Relaxed structures from a DFT study of the reaction Hf* + WF6(g) → [1 W in Hf's place, with 2 F adsorbed]* + HfF4(g) at a top Hf atom (originally bonded to 6 O) on bare monoclinic HfO2(-111)

They can include metastable forms and reference structures, such as a clean host or a free molecule. Learned potentials proposed many of the starting structures, and made any amorphous part.

A slab (F2Hf35O72W), relaxed in r2SCAN+rVV10 with the first 36 atoms held:
110
Lattice="11.8704 0 0 -4.9449 11.0328 0 0 0 27.5" pbc="T T F"
O 7.925 3.174 6
O 2.319 6.852 6
O -3.286 10.529 6
O 10.59 0.415 6.448
O 4.985 4.093 6.448
O -0.62 7.771 6.448
O 4.385 0.5 6.553
O -1.22 4.177 6.553
O 5.045 7.855 6.553
O 8.164 0.628 6.949
Hf 9.442 2.306 6.904
O 2.559 4.306 6.949
Hf 3.837 5.984 6.904
O -3.046 7.983 6.949
Hf -1.768 9.662 6.904
O 1.771 1.988 7.136
O 8.036 5.665 7.136
O 2.431 9.343 7.136
Hf 3.791 2.556 7.16
Hf -1.815 6.234 7.16
Hf 4.451 9.911 7.16
Hf 6.25 0.095 7.445
Hf 0.579 0.316 7.425
Hf 0.645 3.773 7.445
Hf 6.844 3.994 7.425
Hf 6.91 7.45 7.445
Hf 1.239 7.671 7.425
O 5.826 2.099 7.943
O 0.221 5.776 7.943
O 6.486 9.454 7.943
O -0.571 2.208 8.154
O 5.695 5.886 8.154
O 0.089 9.564 8.154
O 8.513 3.061 8.492
O 2.908 6.738 8.492
O -2.697 10.416 8.492
O 3.723 2.889 9.139
O -1.859 6.605 9.11
O 4.383 10.252 9.144
O 6.654 0.179 9.519
O 1.036 3.818 9.487
O 7.287 7.546 9.489
O 0.242 0.279 9.717
O 6.48 3.928 9.74
O 0.907 7.649 9.747
Hf 5.498 2.019 10.043
Hf -0.095 5.701 10.029
Hf 6.115 9.382 10.046
O 4.204 0.439 10.166
Hf -0.321 2.239 10.243
O -1.376 4.112 10.171
O 4.862 7.772 10.2
Hf 5.979 5.924 10.261
Hf 0.393 9.618 10.283
O 9.633 1.669 10.512
Hf 8.528 3.539 10.467
Hf 2.92 7.186 10.534
Hf -2.668 10.899 10.482
O 4.051 5.33 10.579
O -1.552 9.059 10.606
Hf -2.839 7.448 10.699
Hf 8.42 0.075 10.831
Hf 2.754 3.785 10.756
O 8.038 5.529 10.99
O 1.673 1.854 11.14
O 2.455 9.199 11.14
O 1.607 5.57 11.233
O 7.235 1.916 11.33
O -3.971 9.288 11.269
O 4.461 2.834 11.645
O -1.118 6.582 11.58
O 5.2 10.228 11.649
O 6.059 6.44 12.253
O 0.476 10.212 12.273
O -0.456 2.643 12.354
O 8.961 3.599 12.497
O 3.217 7.131 12.633
O -2.36 10.972 12.602
O -3.147 7.358 12.818
O 2.374 3.68 12.882
O 8.238 0.137 13.023
Hf 1.449 1.74 13.284
Hf 7.706 5.479 13.285
Hf -3.556 9.37 13.309
Hf 7.628 2.106 13.413
O 6.497 3.824 13.401
O 0.821 7.498 13.423
Hf 2.089 9.101 13.35
Hf 2.027 5.669 13.514
Hf -1.133 6.934 13.53
Hf 4.476 3.217 13.597
O -0.035 5.088 13.567
O 0.277 0.113 13.651
W -1.237 3.556 13.819
Hf 5.218 10.358 13.792
Hf 5.089 7.035 13.874
O 6.453 8.733 13.864
Hf -0.479 10.848 13.882
O 5.744 1.531 13.962
O 4.072 5.176 14.107
O -1.691 8.984 14.161
O 3.233 1.672 14.319
O -2.277 5.303 14.273
O 3.941 8.832 14.276
O 9.271 2.591 14.642
O 0.103 2.762 14.721
O 6.668 6.203 14.748
O 1.001 9.922 14.763
F 1.847 5.934 15.412
F 9.999 0.153 15.505

A slab (F2Hf35O72W), relaxed in r2SCAN+rVV10 with the first 36 atoms held:
110
Lattice="11.8704 0 0 -4.9449 11.0328 0 0 0 27.5" pbc="T T F"
O 7.925 3.174 6
O 2.319 6.852 6
O -3.286 10.529 6
O 10.59 0.415 6.448
O 4.985 4.093 6.448
O -0.62 7.771 6.448
O 4.385 0.5 6.553
O -1.22 4.177 6.553
O 5.045 7.855 6.553
O 8.164 0.628 6.949
Hf 9.442 2.306 6.904
O 2.559 4.306 6.949
Hf 3.837 5.984 6.904
O -3.046 7.983 6.949
Hf -1.768 9.662 6.904
O 1.771 1.988 7.136
O 8.036 5.665 7.136
O 2.431 9.343 7.136
Hf 3.791 2.556 7.16
Hf -1.815 6.234 7.16
Hf 4.451 9.911 7.16
Hf 6.25 0.095 7.445
Hf 0.579 0.316 7.425
Hf 0.645 3.773 7.445
Hf 6.844 3.994 7.425
Hf 6.91 7.45 7.445
Hf 1.239 7.671 7.425
O 5.826 2.099 7.943
O 0.221 5.776 7.943
O 6.486 9.454 7.943
O -0.571 2.208 8.154
O 5.695 5.886 8.154
O 0.089 9.564 8.154
O 8.513 3.061 8.492
O 2.908 6.738 8.492
O -2.697 10.416 8.492
O 3.726 2.876 9.134
O -1.86 6.61 9.126
O 4.386 10.274 9.131
O 6.651 0.186 9.515
O 1.038 3.843 9.49
O 7.301 7.536 9.495
O 0.229 0.279 9.72
O 6.485 3.934 9.738
O 0.908 7.647 9.746
Hf 5.503 2.009 10.042
Hf -0.119 5.715 10.012
O -1.389 4.12 10.131
O 4.871 7.77 10.146
Hf 6.143 9.384 10.053
O 4.202 0.439 10.181
Hf -0.318 2.243 10.245
Hf 5.978 5.924 10.257
Hf 0.383 9.63 10.3
Hf 8.531 3.551 10.473
Hf 2.943 7.231 10.499
Hf -2.688 10.881 10.501
O 9.652 1.676 10.571
O 4.036 5.333 10.568
O -1.547 9.046 10.595
Hf 2.767 3.759 10.726
Hf 8.416 0.067 10.811
Hf -2.848 7.472 10.75
O 8.035 5.537 11.014
O 1.669 1.852 11.129
O 2.427 9.216 11.132
O 7.232 1.926 11.325
O 1.603 5.581 11.267
O -3.966 9.283 11.274
O 4.478 2.851 11.637
O -1.076 6.57 11.62
O 5.114 10.137 11.615
O -0.408 2.848 12.324
O 6.034 6.435 12.255
O 0.455 10.201 12.306
O 8.943 3.616 12.511
O 3.266 7.151 12.561
O -2.335 10.971 12.593
O 2.388 3.672 12.837
O -3.151 7.373 12.866
O 8.226 0.149 13.025
O 0.129 0.187 13.252
Hf 1.439 1.713 13.295
Hf 7.704 5.506 13.286
Hf 2.045 5.674 13.305
Hf 7.607 2.117 13.397
O 6.48 3.854 13.43
Hf 2.073 9.167 13.386
Hf -3.52 9.425 13.454
Hf 4.467 3.238 13.589
Hf -1.085 6.927 13.562
O 0.942 7.45 13.616
Hf 5.22 10.384 13.742
W -1.225 3.564 13.841
O 5.727 1.552 13.935
O 0.089 5.117 13.856
Hf 5.085 7.086 13.869
O 6.442 8.764 13.87
Hf -0.548 10.842 13.926
O -1.496 8.881 14.018
O 3.894 5.252 14.215
O 3.259 1.727 14.284
O -2.251 5.291 14.257
O 3.916 8.839 14.285
O 9.298 2.565 14.621
O 0.092 2.685 14.716
O 6.636 6.218 14.749
O 1.01 9.983 14.794
F -3.081 10.53 15.078
F 10.12 0.161 15.47

A slab (F2Hf35O72W), relaxed in r2SCAN+rVV10 with the first 36 atoms held:
110
Lattice="11.8704 0 0 -4.9449 11.0328 0 0 0 27.5" pbc="T T F"
O 7.925 3.174 6
O 2.319 6.852 6
O -3.286 10.529 6
O 10.59 0.415 6.448
O 4.985 4.093 6.448
O -0.62 7.771 6.448
O 4.385 0.5 6.553
O -1.22 4.177 6.553
O 5.045 7.855 6.553
O 8.164 0.628 6.949
Hf 9.442 2.306 6.904
O 2.559 4.306 6.949
Hf 3.837 5.984 6.904
O -3.046 7.983 6.949
Hf -1.768 9.662 6.904
O 1.771 1.988 7.136
O 8.036 5.665 7.136
O 2.431 9.343 7.136
Hf 3.791 2.556 7.16
Hf -1.815 6.234 7.16
Hf 4.451 9.911 7.16
Hf 6.25 0.095 7.445
Hf 0.579 0.316 7.425
Hf 0.645 3.773 7.445
Hf 6.844 3.994 7.425
Hf 6.91 7.45 7.445
Hf 1.239 7.671 7.425
O 5.826 2.099 7.943
O 0.221 5.776 7.943
O 6.486 9.454 7.943
O -0.571 2.208 8.154
O 5.695 5.886 8.154
O 0.089 9.564 8.154
O 8.513 3.061 8.492
O 2.908 6.738 8.492
O -2.697 10.416 8.492
O 3.729 2.915 9.12
O -1.878 6.549 9.12
O 4.396 10.27 9.138
O 6.643 0.165 9.502
O 1.022 3.83 9.494
O 7.294 7.545 9.488
O 0.235 0.277 9.72
O 6.486 3.942 9.723
O 0.893 7.63 9.729
Hf 5.496 2.025 10.04
Hf -0.097 5.702 10.042
Hf 6.125 9.381 10.027
O 4.219 0.425 10.169
O 4.866 7.79 10.186
Hf -0.298 2.247 10.277
O -1.37 4.095 10.298
Hf 5.991 5.926 10.27
Hf 0.389 9.596 10.277
Hf -2.654 10.864 10.44
Hf 8.512 3.51 10.496
Hf 2.922 7.201 10.523
O -1.573 9.034 10.54
O 9.664 1.681 10.583
O 4.071 5.352 10.602
Hf 2.772 3.807 10.734
Hf -2.845 7.436 10.717
Hf 8.357 0.102 10.791
O 1.758 1.825 11.044
O 8.041 5.501 11.023
O 2.447 9.19 11.066
O 7.243 1.927 11.249
O 1.637 5.597 11.226
O -3.984 9.294 11.275
O 4.432 2.828 11.605
O -1.097 6.632 11.579
O 5.204 10.269 11.645
O 6.076 6.531 12.242
O 0.411 10.065 12.28
O -0.189 2.649 12.453
O -2.336 10.937 12.562
O 8.872 3.589 12.668
O 3.207 7.229 12.669
O -3.162 7.36 12.816
O 8.016 0.005 12.884
O 2.406 3.659 12.86
Hf 1.614 1.645 13.136
O 6.433 3.834 13.235
Hf 7.645 5.469 13.303
Hf 2.109 9.11 13.337
Hf -3.574 9.36 13.325
O -0.024 4.993 13.406
Hf 7.628 2.033 13.503
Hf 2.037 5.655 13.503
Hf -1.133 6.923 13.541
O 0.828 7.442 13.537
Hf 4.495 3.242 13.56
Hf 5.18 10.601 13.598
W -1.277 3.584 13.745
O 0.339 0.186 13.759
O 5.667 1.483 13.8
O 9.734 1.596 13.836
O 6.423 8.863 13.844
Hf 5.097 7.165 13.85
Hf -0.46 10.819 13.892
O 4.073 5.24 14.045
O -2.28 5.317 14.237
O -1.718 8.954 14.181
O 3.236 1.659 14.332
O 3.98 9.043 14.293
O 6.619 6.265 14.744
O 1.022 9.927 14.774
F 7.789 2.701 15.308
O -0.709 3.177 15.293
F 1.745 5.615 15.4

A slab (F2Hf35O72W), relaxed in r2SCAN+rVV10 with the first 36 atoms held:
110
Lattice="11.8704 0 0 -4.9449 11.0328 0 0 0 27.5" pbc="T T F"
O 7.925 3.174 6
O 2.319 6.852 6
O -3.286 10.529 6
O 10.59 0.415 6.448
O 4.985 4.093 6.448
O -0.62 7.771 6.448
O 4.385 0.5 6.553
O -1.22 4.177 6.553
O 5.045 7.855 6.553
O 8.164 0.628 6.949
Hf 9.442 2.306 6.904
O 2.559 4.306 6.949
Hf 3.837 5.984 6.904
O -3.046 7.983 6.949
Hf -1.768 9.662 6.904
O 1.771 1.988 7.136
O 8.036 5.665 7.136
O 2.431 9.343 7.136
Hf 3.791 2.556 7.16
Hf -1.815 6.234 7.16
Hf 4.451 9.911 7.16
Hf 6.25 0.095 7.445
Hf 0.579 0.316 7.425
Hf 0.645 3.773 7.445
Hf 6.844 3.994 7.425
Hf 6.91 7.45 7.445
Hf 1.239 7.671 7.425
O 5.826 2.099 7.943
O 0.221 5.776 7.943
O 6.486 9.454 7.943
O -0.571 2.208 8.154
O 5.695 5.886 8.154
O 0.089 9.564 8.154
O 8.513 3.061 8.492
O 2.908 6.738 8.492
O -2.697 10.416 8.492
O 3.728 2.906 9.131
O -1.89 6.555 9.122
O 4.402 10.254 9.126
O 6.634 0.184 9.501
O 1.028 3.827 9.494
O 7.298 7.539 9.496
O 0.23 0.276 9.72
O 6.496 3.943 9.723
O 0.88 7.629 9.726
Hf 5.475 2.026 10.029
Hf -0.099 5.717 10.027
Hf 6.151 9.369 10.046
O 4.206 0.435 10.176
O 4.873 7.783 10.187
Hf -0.301 2.237 10.261
O -1.365 4.093 10.267
Hf 5.989 5.927 10.269
Hf 0.372 9.608 10.301
Hf 8.537 3.534 10.484
Hf 2.92 7.202 10.519
O -1.575 9.036 10.542
Hf -2.677 10.855 10.461
O 9.655 1.671 10.584
O 4.07 5.347 10.589
Hf 8.366 0.062 10.732
Hf 2.769 3.809 10.748
Hf -2.86 7.462 10.755
O 8.038 5.499 11.048
O 2.419 9.179 11.037
O 1.739 1.836 11.07
O 1.639 5.597 11.225
O 7.239 1.94 11.268
O -3.984 9.303 11.3
O 4.497 2.874 11.632
O -1.117 6.609 11.565
O 5.163 10.229 11.626
O 6.069 6.494 12.257
O 0.405 10.124 12.302
O -0.277 2.634 12.439
O 8.922 3.55 12.639
O -2.328 10.959 12.557
O 3.251 7.226 12.652
O 3.052 11.004 12.795
O 2.393 3.665 12.851
O -3.182 7.373 12.854
Hf 1.606 1.64 13.163
Hf 7.604 1.958 13.324
Hf 7.667 5.504 13.324
Hf 2.062 9.118 13.339
O 0.007 4.99 13.408
O 0.196 0.243 13.506
O 6.542 3.793 13.502
Hf 2.095 5.662 13.489
Hf -1.105 6.913 13.514
O 0.87 7.415 13.477
Hf -3.536 9.424 13.482
Hf 4.529 3.24 13.592
Hf 5.126 10.611 13.588
W -1.222 3.631 13.724
O 5.731 1.472 13.929
Hf 5.115 7.202 13.854
O 6.413 8.896 13.888
O -1.507 8.83 13.962
Hf -0.549 10.784 13.972
O 9.455 1.552 14.111
O 4.102 5.235 14.055
O 3.293 1.729 14.288
O -2.271 5.29 14.266
O 3.951 9.049 14.287
O 6.643 6.304 14.757
O 1.003 9.909 14.793
F -2.798 10.524 15.068
O -0.563 3.064 15.192
F 1.76 5.65 15.383
